Relaxed structures: Fm-3m PtSn2(110) on Cmce KO(010)

3 cells of PtSn2(110) on 2 of KO(010), with [001] along [001]; the film is strained by −0.5% and −2.7% in the plane and +2.2% along its normal. The learned potential PET-MAD placed the film on the substrate, for up to three pairs of terminations. DFT then relaxed up to 6 Å on each side of the interface, with the rest of the substrate held and the rest of the film rigid, and the same atoms of each slab alone.

The interface (48 K, 48 O, 18 Pt and 36 Sn atoms), relaxed in r2SCAN+rVV10:
150
Lattice="6.4235 0 0 0 13.3273 0 0 0 48" pbc="T T F"
K 4.815 1.672 6.903
K 4.81 5.008 6.904
K 4.815 8.335 6.903
K 4.81 11.671 6.904
O 0.306 0.004 7.264
O 2.901 3.335 7.26
O 0.306 6.667 7.264
O 2.901 9.999 7.26
O 5.886 0.002 8.525
O 3.747 3.333 8.523
O 5.886 6.666 8.525
O 3.747 9.997 8.523
K 1.603 1.67 8.862
K 1.606 5.006 8.861
K 1.603 8.333 8.862
K 1.606 11.67 8.861
K 4.811 1.672 10.277
K 4.819 5.002 10.276
K 4.811 8.335 10.277
K 4.819 11.665 10.276
O 2.767 0 10.685
O 0.442 3.333 10.684
O 2.767 6.664 10.685
O 0.442 9.996 10.684
O 3.655 0 11.908
O 5.98 3.332 11.908
O 3.655 6.664 11.908
O 5.98 9.995 11.908
K 1.606 1.666 12.395
K 1.606 4.998 12.395
K 1.606 8.33 12.395
K 1.606 11.661 12.395
K 4.818 1.666 13.649
K 4.818 4.998 13.649
K 4.818 8.33 13.649
K 4.818 11.661 13.649
O 0.443 0 14.136
O 2.768 3.332 14.136
O 0.443 6.664 14.136
O 2.768 9.995 14.136
O 5.98 0 15.363
O 3.655 3.332 15.363
O 5.98 6.664 15.363
O 3.655 9.995 15.363
K 1.606 1.666 15.85
K 1.606 4.998 15.85
K 1.606 8.33 15.85
K 1.606 11.661 15.85
K 4.818 1.666 17.105
K 4.818 4.998 17.105
K 4.818 8.33 17.105
K 4.818 11.661 17.105
O 2.768 0 17.592
O 0.443 3.332 17.592
O 2.768 6.664 17.592
O 0.443 9.995 17.592
O 3.655 0 18.819
O 5.98 3.332 18.819
O 3.655 6.664 18.819
O 5.98 9.995 18.819
K 1.606 1.666 19.306
K 1.606 4.998 19.306
K 1.606 8.33 19.306
K 1.606 11.661 19.306
K 4.818 1.666 20.56
K 4.818 4.998 20.56
K 4.818 8.33 20.56
K 4.818 11.661 20.56
O 0.443 0 21.047
O 2.768 3.332 21.047
O 0.443 6.664 21.047
O 2.768 9.995 21.047
O 5.981 0.001 22.267
O 3.655 3.327 22.265
O 5.982 6.663 22.263
O 3.655 10 22.264
K 1.611 1.66 22.725
K 1.605 4.992 22.699
K 1.606 8.332 22.694
K 1.611 11.668 22.72
K 4.813 1.666 24.142
K 4.829 4.996 24.096
K 4.823 8.334 24.086
K 4.815 11.665 24.134
O 2.684 6.661 24.416
O 0.547 9.985 24.447
O 0.552 3.336 24.465
O 2.654 13.321 24.507
O 3.531 6.671 25.621
O 6.127 3.356 25.67
O 6.122 9.975 25.653
O 3.509 13.325 25.712
K 1.584 1.673 26.243
K 1.642 5.013 26.169
K 1.611 8.3 26.153
K 1.604 11.621 26.23
Sn 6.41 4.288 29.25
Sn 3.337 13.19 29.195
Sn 3.339 4.298 29.285
Sn 3.339 8.746 29.278
Sn 6.406 8.755 29.264
Sn 6.416 13.188 29.291
Pt 1.653 6.524 29.535
Pt 1.672 2.084 29.568
Pt 1.673 10.961 29.559
Sn 3.262 6.524 31.65
Sn 0.059 2.087 31.665
Sn 3.284 2.071 31.662
Pt 4.873 4.304 31.74
Sn 0.055 6.521 31.652
Pt 4.875 8.743 31.74
Sn 0.063 10.961 31.662
Sn 3.283 10.975 31.657
Pt 4.888 13.186 31.737
Pt 1.668 2.08 33.983
Sn 0.031 4.301 33.981
Sn 3.303 4.302 33.984
Pt 1.668 6.523 33.983
Sn 0.031 8.744 33.981
Sn 3.303 8.745 33.984
Pt 1.668 10.965 33.983
Sn 0.031 13.186 33.981
Sn 3.303 13.187 33.984
Sn 0.092 2.081 36.316
Sn 3.242 2.08 36.314
Pt 4.88 4.302 36.315
Sn 0.092 6.524 36.316
Sn 3.242 6.523 36.314
Pt 4.88 8.744 36.315
Sn 0.092 10.966 36.316
Sn 3.242 10.965 36.314
Pt 4.88 13.187 36.315
Pt 1.668 2.082 38.562
Pt 1.668 6.524 38.562
Pt 1.668 10.966 38.562
Sn 0.056 4.303 38.655
Sn 3.276 4.303 38.653
Sn 0.056 8.745 38.655
Sn 3.276 8.745 38.653
Sn 0.056 13.188 38.655
Sn 3.276 13.188 38.653
Pt 4.876 4.307 40.779
Pt 4.876 8.75 40.779
Pt 4.876 13.192 40.779
Sn 3.212 2.084 41.047
Sn 3.212 6.527 41.047
Sn 3.212 10.969 41.047
Sn 0.113 2.087 41.054
Sn 0.113 6.529 41.054
Sn 0.113 10.971 41.054

The strained slab of Fm-3m PtSn2(110) alone (18 Pt and 36 Sn atoms), relaxed in r2SCAN+rVV10:
54
Lattice="6.4235 0 0 0 13.3273 0 0 0 25.6" pbc="T T F"
Sn 0.003 4.302 6.899
Sn 3.339 4.303 6.899
Sn 0.002 8.745 6.899
Sn 3.338 8.745 6.899
Sn 0.002 13.187 6.899
Sn 3.338 13.188 6.899
Pt 1.671 2.082 7.214
Pt 1.671 6.524 7.213
Pt 1.671 10.967 7.214
Sn 0.059 2.081 9.304
Sn 3.285 2.081 9.303
Sn 0.059 6.523 9.304
Sn 3.285 6.524 9.303
Sn 0.059 10.966 9.304
Sn 3.285 10.966 9.303
Pt 4.883 4.302 9.399
Pt 4.884 8.745 9.399
Pt 4.884 13.187 9.399
Pt 1.674 2.08 11.634
Sn 0.036 4.301 11.633
Sn 3.309 4.302 11.635
Pt 1.674 6.522 11.634
Sn 0.036 8.743 11.633
Sn 3.309 8.744 11.635
Pt 1.674 10.965 11.634
Sn 0.036 13.186 11.633
Sn 3.309 13.186 11.635
Sn 0.098 2.08 13.968
Sn 3.248 2.079 13.966
Pt 4.886 4.301 13.967
Sn 0.098 6.523 13.968
Sn 3.248 6.522 13.966
Pt 4.886 8.743 13.967
Sn 0.098 10.965 13.968
Sn 3.248 10.964 13.966
Pt 4.886 13.186 13.967
Pt 1.673 2.081 16.214
Pt 1.673 6.523 16.214
Pt 1.673 10.966 16.214
Sn 0.062 4.302 16.307
Sn 3.282 4.302 16.305
Sn 0.062 8.745 16.307
Sn 3.282 8.745 16.305
Sn 0.062 13.187 16.307
Sn 3.282 13.187 16.305
Pt 4.882 4.307 18.43
Pt 4.882 8.749 18.43
Pt 4.882 13.192 18.43
Sn 0.118 2.086 18.706
Sn 3.218 2.084 18.698
Sn 0.118 6.528 18.706
Sn 3.218 6.526 18.698
Sn 0.118 10.971 18.706
Sn 3.218 10.969 18.698
